Relaxed surfaces of ScZrGeFe3 (P63mc)

Miller indices refer to the conventional cell with roughly a = 5.1 Å, c = 8.1 Å. A slab's termination, or an adsorbate's site, needn't be the most stable one. Unless it was free, the lattice is the bulk crystal's, which may come from another functional.

A (0001) slab (24 Fe, 8 Ge, 8 Sc and 8 Zr atoms, net moment 2.4 μB), relaxed in r2SCAN with the first 22 atoms held:
48
Lattice="5.0234 0 0 0 8.7008 0 0 0 31.4621" pbc="T T F"
Zr 0 2.9 12.145
Zr 2.512 7.251 12.145
Fe 1.292 0.746 13.655
Fe 3.732 0.746 13.655
Fe 2.512 2.859 13.655
Fe 1.22 5.096 13.655
Fe 3.803 5.096 13.655
Fe 0 7.209 13.655
Sc 0 2.9 15.212
Sc 2.512 7.251 15.212
Ge 0 0 15.731
Ge 2.512 4.35 15.731
Zr 2.512 1.45 16.249
Zr 0 5.801 16.249
Fe 0 1.501 17.805
Fe 1.212 3.6 17.805
Fe 3.812 3.6 17.805
Fe 2.512 5.852 17.805
Fe 1.3 7.95 17.805
Fe 3.723 7.95 17.805
Sc 2.512 1.45 19.333
Sc 0 5.801 19.333
Ge 0 0.029 7.486
Zr 2.512 1.236 8.042
Zr 0 5.992 8.12
Fe 0 1.507 9.531
Fe 1.239 3.633 9.496
Fe 3.784 3.633 9.496
Fe 2.512 5.839 9.556
Fe 1.284 7.953 9.568
Fe 3.739 7.953 9.568
Sc 2.512 1.461 11.076
Sc 0 5.789 11.11
Ge 0 0.001 11.616
Ge 2.512 4.354 11.622
Ge 0 0.004 19.825
Ge 2.512 4.346 19.836
Zr 0 2.896 20.405
Zr 2.512 7.265 20.373
Fe 1.28 0.721 21.913
Fe 3.743 0.721 21.913
Fe 2.512 2.845 21.91
Fe 1.219 5.109 21.88
Fe 3.804 5.109 21.88
Fe 0 7.219 21.879
Sc 2.512 7.123 23.396
Sc 0 3.043 23.475
Ge 2.512 4.337 23.891

A (0001) slab (12 Fe, 4 Ge, 4 Sc and 4 Zr atoms, net moment 1.2 μB), relaxed in r2SCAN with the first 10 atoms held:
24
Lattice="5.0234 0 0 -2.5117 4.3504 0 0 0 30.9433" pbc="T T F"
Zr 0 2.9 12.145
Fe 1.292 0.746 13.655
Fe 3.732 0.746 13.655
Fe 2.512 2.859 13.655
Sc 0 2.9 15.212
Ge 0 0 15.731
Zr 2.512 1.45 16.249
Fe 0 1.501 17.805
Fe -1.212 3.6 17.805
Fe 1.212 3.6 17.805
Ge 0 0 7.539
Zr 2.512 1.45 7.965
Fe 0 1.494 9.558
Fe -1.217 3.603 9.558
Fe 1.217 3.603 9.558
Sc 2.512 1.45 11.067
Ge 0 0 11.62
Sc 2.512 1.45 19.319
Ge 0 0 19.83
Zr 0 2.9 20.36
Fe 1.275 0.736 21.907
Fe 3.749 0.736 21.907
Fe 2.512 2.878 21.907
Sc 0 2.9 23.327

A (10-12) slab (48 Fe, 16 Ge, 16 Sc and 16 Zr atoms), relaxed in r2SCAN with the first 36 atoms held:
96
Lattice="5.0234 0 0 0 23.9546 0 0 0 26.7204" pbc="T T F"
Zr 0 6.734 11.239
Zr 0 18.711 11.239
Fe 2.512 2.814 11.376
Fe 2.512 14.791 11.376
Ge 2.512 5.324 11.86
Ge 0 11.31 11.856
Ge 2.512 17.302 11.86
Ge 0 23.287 11.856
Fe 2.512 7.84 12.335
Fe 2.512 19.817 12.335
Sc 0 3.914 12.479
Sc 0 15.892 12.479
Fe 1.292 1.279 12.828
Fe 3.732 1.279 12.828
Fe 1.292 13.256 12.828
Fe 3.732 13.256 12.828
Zr 2.512 10.624 13.241
Zr 2.512 22.601 13.241
Sc 0 8.853 13.479
Sc 0 20.83 13.479
Fe 1.212 6.204 13.882
Fe 3.812 6.204 13.882
Fe 1.212 18.182 13.882
Fe 3.812 18.182 13.882
Zr 2.512 3.573 14.229
Zr 2.512 15.551 14.229
Fe 0 11.631 14.366
Fe 0 23.608 14.366
Ge 0 2.164 14.849
Ge 2.512 8.15 14.846
Ge 0 14.141 14.849
Ge 2.512 20.127 14.846
Fe 0 4.68 15.324
Fe 0 16.657 15.324
Sc 2.512 0.754 15.469
Sc 2.512 12.731 15.469
Sc 0 3.338 7.645
Sc 0 15.315 7.645
Fe 1.214 0.601 8.079
Fe 3.81 0.601 8.079
Fe 1.214 12.578 8.079
Fe 3.81 12.578 8.079
Zr 2.512 10.035 8.293
Zr 2.512 22.012 8.293
Fe 0 5.999 8.605
Fe 0 17.977 8.605
Ge 2.512 2.574 8.833
Ge 0 8.494 8.763
Ge 2.512 14.552 8.833
Ge 0 20.471 8.763
Fe 0 10.944 9.339
Fe 0 22.921 9.339
Sc 2.512 7.051 9.46
Sc 2.512 19.029 9.46
Fe 1.224 4.435 9.846
Fe 3.8 4.435 9.846
Fe 1.224 16.413 9.846
Fe 3.8 16.413 9.846
Zr 0 1.835 10.272
Zr 0 13.812 10.272
Sc 2.512 0.054 10.526
Sc 2.512 12.031 10.526
Fe 1.294 9.354 10.851
Fe 3.729 9.354 10.851
Fe 1.294 21.331 10.851
Fe 3.729 21.331 10.851
Fe 1.218 10.101 15.847
Fe 3.806 10.101 15.847
Fe 1.218 22.079 15.847
Fe 3.806 22.079 15.847
Zr 0 7.459 16.214
Zr 0 19.436 16.214
Sc 2.512 5.683 16.435
Sc 2.512 17.661 16.435
Fe 1.298 3.027 16.872
Fe 3.725 3.027 16.872
Fe 1.298 15.004 16.872
Fe 3.725 15.004 16.872
Zr 0 0.427 17.21
Zr 0 12.404 17.21
Fe 2.512 8.513 17.362
Fe 2.512 20.491 17.362
Ge 0 4.912 17.862
Ge 2.512 10.985 17.914
Ge 0 16.89 17.862
Ge 2.512 22.962 17.914
Fe 2.512 1.48 18.172
Fe 2.512 13.458 18.172
Sc 0 9.471 18.508
Sc 0 21.449 18.508
Fe 1.297 6.878 18.661
Fe 3.726 6.878 18.661
Fe 1.297 18.855 18.661
Fe 3.726 18.855 18.661
Zr 2.512 4.094 18.976
Zr 2.512 16.072 18.976

A (10-11) slab (36 Fe, 12 Ge, 12 Sc and 12 Zr atoms), relaxed in r2SCAN with the first 30 atoms held:
72
Lattice="5.0234 0 0 0 18.6201 0 0 0 26.1903" pbc="T T F"
Ge 2.512 1.606 10.998
Ge 0 10.916 10.998
Fe 0 8.383 11.346
Fe 2.512 17.693 11.346
Sc 0 5.467 11.399
Sc 2.512 14.777 11.399
Sc 0 0.469 12.037
Sc 2.512 9.779 12.037
Fe 1.212 3.088 12.63
Fe 3.812 3.088 12.63
Fe 1.3 12.398 12.63
Fe 3.723 12.398 12.63
Ge 2.512 5.24 12.919
Ge 0 14.55 12.919
Fe 1.22 7.395 13.214
Fe 3.803 7.395 13.214
Fe 1.292 16.705 13.214
Fe 3.732 16.705 13.214
Zr 2.512 0.708 13.804
Zr 0 10.018 13.804
Fe 0 2.108 14.486
Zr 0 5.035 14.451
Fe 2.512 11.418 14.486
Zr 2.512 14.345 14.451
Ge 2.512 8.883 14.844
Ge 0 18.193 14.844
Sc 2.512 3.434 15.245
Fe 2.512 6.35 15.192
Sc 0 12.744 15.245
Fe 0 15.66 15.192
Fe 0 1.257 7.732
Sc 2.512 7.665 7.651
Fe 2.512 10.567 7.732
Sc 0 16.975 7.651
Sc 2.512 2.616 8.175
Sc 0 11.926 8.175
Fe 1.308 5.152 8.899
Fe 3.716 5.152 8.899
Fe 1.204 14.462 8.899
Fe 3.82 14.462 8.899
Ge 0 7.297 8.999
Ge 2.512 16.607 8.999
Fe 1.238 0.12 9.349
Fe 3.785 0.12 9.349
Fe 1.273 9.43 9.349
Fe 3.75 9.43 9.349
Zr 0 2.743 9.949
Zr 2.512 12.053 9.949
Fe 2.512 4.112 10.637
Zr 2.512 7.09 10.609
Fe 0 13.422 10.637
Zr 0 16.4 10.609
Sc 0 7.764 15.834
Sc 2.512 17.074 15.834
Fe 1.286 1.04 16.49
Fe 3.738 1.04 16.49
Fe 1.226 10.35 16.49
Fe 3.797 10.35 16.49
Ge 0 3.189 16.791
Ge 2.512 12.499 16.791
Fe 1.278 5.342 17.038
Fe 3.746 5.342 17.038
Fe 1.234 14.652 17.038
Fe 3.789 14.652 17.038
Zr 2.512 7.865 17.686
Zr 0 17.175 17.686
Zr 2.512 2.718 18.138
Zr 0 12.028 18.138
Fe 0 9.295 18.196
Fe 2.512 18.605 18.196
Ge 0 6.862 18.538
Ge 2.512 16.172 18.538

A (10-10) slab (36 Fe, 12 Ge, 12 Sc and 12 Zr atoms), relaxed in r2SCAN:
72
Lattice="5.0234 0 0 0 16.4621 0 0 0 28.0513" pbc="T T F"
Ge 0 8.196 7.646
Ge 0 16.428 7.646
Fe 1.293 6.198 8.355
Fe 3.73 6.198 8.355
Fe 1.293 14.429 8.355
Fe 3.73 14.429 8.355
Sc 2.512 3.632 8.832
Sc 2.512 11.863 8.832
Zr 2.512 0.477 8.886
Zr 2.512 8.708 8.886
Fe 0 2.022 9.004
Fe 0 10.253 9.004
Zr 0 4.621 10.394
Fe 2.512 6.189 10.38
Zr 0 12.852 10.394
Fe 2.512 14.42 10.38
Sc 0 7.713 10.456
Sc 0 15.944 10.456
Fe 1.228 2.059 11.054
Fe 3.796 2.059 11.054
Fe 1.228 10.29 11.054
Fe 3.796 10.29 11.054
Ge 2.512 0.013 11.828
Ge 2.512 4.115 11.826
Ge 2.512 8.244 11.828
Ge 2.512 12.347 11.826
Fe 1.215 6.197 12.615
Fe 3.809 6.197 12.615
Fe 1.215 14.428 12.615
Fe 3.809 14.428 12.615
Zr 0 0.542 13.309
Fe 2.512 2.047 13.322
Sc 0 3.601 13.292
Zr 0 8.773 13.309
Fe 2.512 10.278 13.322
Sc 0 11.832 13.292
Zr 2.512 4.65 14.732
Fe 0 6.194 14.708
Zr 2.512 12.881 14.732
Fe 0 14.425 14.708
Sc 2.512 7.723 14.754
Sc 2.512 15.954 14.754
Fe 1.29 2.033 15.427
Fe 3.733 2.033 15.427
Fe 1.29 10.264 15.427
Fe 3.733 10.264 15.427
Ge 0 4.124 16.207
Ge 0 8.226 16.22
Ge 0 12.355 16.207
Ge 0 16.457 16.22
Fe 1.29 6.203 16.994
Fe 3.734 6.203 16.994
Fe 1.29 14.434 16.994
Fe 3.734 14.434 16.994
Sc 2.512 3.583 17.562
Sc 2.512 11.814 17.562
Zr 2.512 0.49 17.659
Fe 0 2.04 17.665
Zr 2.512 8.721 17.659
Fe 0 10.271 17.665
Fe 2.512 6.174 19.032
Fe 2.512 14.405 19.032
Zr 0 4.543 19.152
Sc 0 7.75 19.231
Zr 0 12.774 19.152
Sc 0 15.981 19.231
Fe 1.249 2.051 19.677
Fe 3.774 2.051 19.677
Fe 1.249 10.282 19.677
Fe 3.774 10.282 19.677
Ge 2.512 4.114 20.363
Ge 2.512 12.345 20.363

A (20-23) slab (48 Fe, 16 Ge, 16 Sc and 16 Zr atoms, net moment 0.3 μB), relaxed in r2SCAN with the first 37 atoms held:
96
Lattice="5.0234 0 0 2.5117 21.008 0 0 0 29.0773" pbc="T T F"
Sc 2.512 13.398 11.838
Fe 1.22 5.808 12.272
Fe 3.803 5.808 12.272
Fe 2.512 16.274 12.32
Ge 2.512 18.827 12.442
Fe 5.023 0.377 12.554
Fe 1.3 10.834 12.614
Fe 3.723 10.834 12.614
Zr 5.023 3.261 13.055
Zr 5.023 8.279 13.331
Ge 5.023 12.896 13.291
Sc 5.023 17.52 13.256
Sc 2.512 1.543 13.543
Fe 2.512 4.418 14.025
Fe 3.732 14.961 13.976
Fe 6.315 14.961 13.976
Ge 2.512 6.972 14.146
Fe 2.512 9.53 14.258
Fe 3.812 19.986 14.318
Fe 6.235 19.986 14.318
Zr 2.512 12.414 14.759
Ge 5.023 1.041 14.996
Sc 5.023 5.665 14.96
Zr 2.512 17.431 15.036
Sc 5.023 10.695 15.247
Fe 1.292 3.106 15.681
Fe 3.732 3.106 15.681
Fe 5.023 13.571 15.729
Ge 5.023 16.125 15.851
Fe 1.212 8.131 16.023
Fe 3.812 8.131 16.023
Fe 5.023 18.682 15.963
Zr 2.512 0.559 16.464
Zr 2.512 5.576 16.74
Ge 2.512 10.194 16.7
Sc 2.512 14.817 16.665
Sc 2.512 19.848 16.952
Fe 1.27 4.395 7.648
Fe 3.754 4.395 7.648
Ge 5.023 6.502 8.148
Sc 5.023 11.183 8.198
Zr 5.023 1.945 8.277
Sc 5.023 16.22 8.54
Ge 2.512 0.5 8.939
Fe 1.254 8.558 8.885
Fe 3.769 8.558 8.885
Fe 2.512 3.039 9.122
Fe 5.023 19.007 9.122
Fe 3.817 13.518 9.305
Fe 6.23 13.518 9.305
Zr 2.512 6.049 9.494
Ge 2.512 15.614 9.825
Sc 2.512 20.175 9.815
Zr 2.512 10.98 9.955
Sc 5.023 4.296 10.188
Fe 5.023 7.144 10.625
Fe 3.792 17.634 10.564
Fe 6.255 17.634 10.564
Ge 5.023 9.708 10.751
Fe 1.214 1.672 10.871
Fe 3.809 1.672 10.871
Fe 5.023 12.223 10.862
Zr 5.023 15.129 11.363
Ge 2.512 3.757 11.561
Sc 2.512 8.371 11.55
Zr 5.023 20.128 11.619
Fe 3.807 12.261 17.412
Fe 6.24 12.261 17.412
Fe 5.023 1.719 17.456
Ge 5.023 4.253 17.567
Fe 5.023 6.809 17.647
Fe 3.73 17.287 17.758
Fe 6.317 17.287 17.758
Zr 5.023 9.701 18.153
Sc 2.512 2.962 18.339
Zr 5.023 14.71 18.416
Ge 5.023 19.336 18.378
Sc 2.512 7.963 18.614
Fe 1.226 0.389 19.074
Fe 3.797 0.389 19.074
Fe 2.512 10.917 19.146
Ge 2.512 13.47 19.298
Fe 2.512 16.003 19.348
Fe 1.29 5.377 19.448
Fe 3.733 5.377 19.448
Zr 2.512 18.887 19.835
Zr 5.023 2.712 20.148
Ge 5.023 7.408 20.131
Sc 5.023 12.046 20.133
Sc 5.023 17.184 20.371
Fe 1.297 9.473 20.655
Fe 3.727 9.473 20.655
Fe 5.023 20.035 20.746
Ge 2.512 1.562 20.909
Fe 2.512 4.027 20.936
Zr 2.512 6.736 21.354
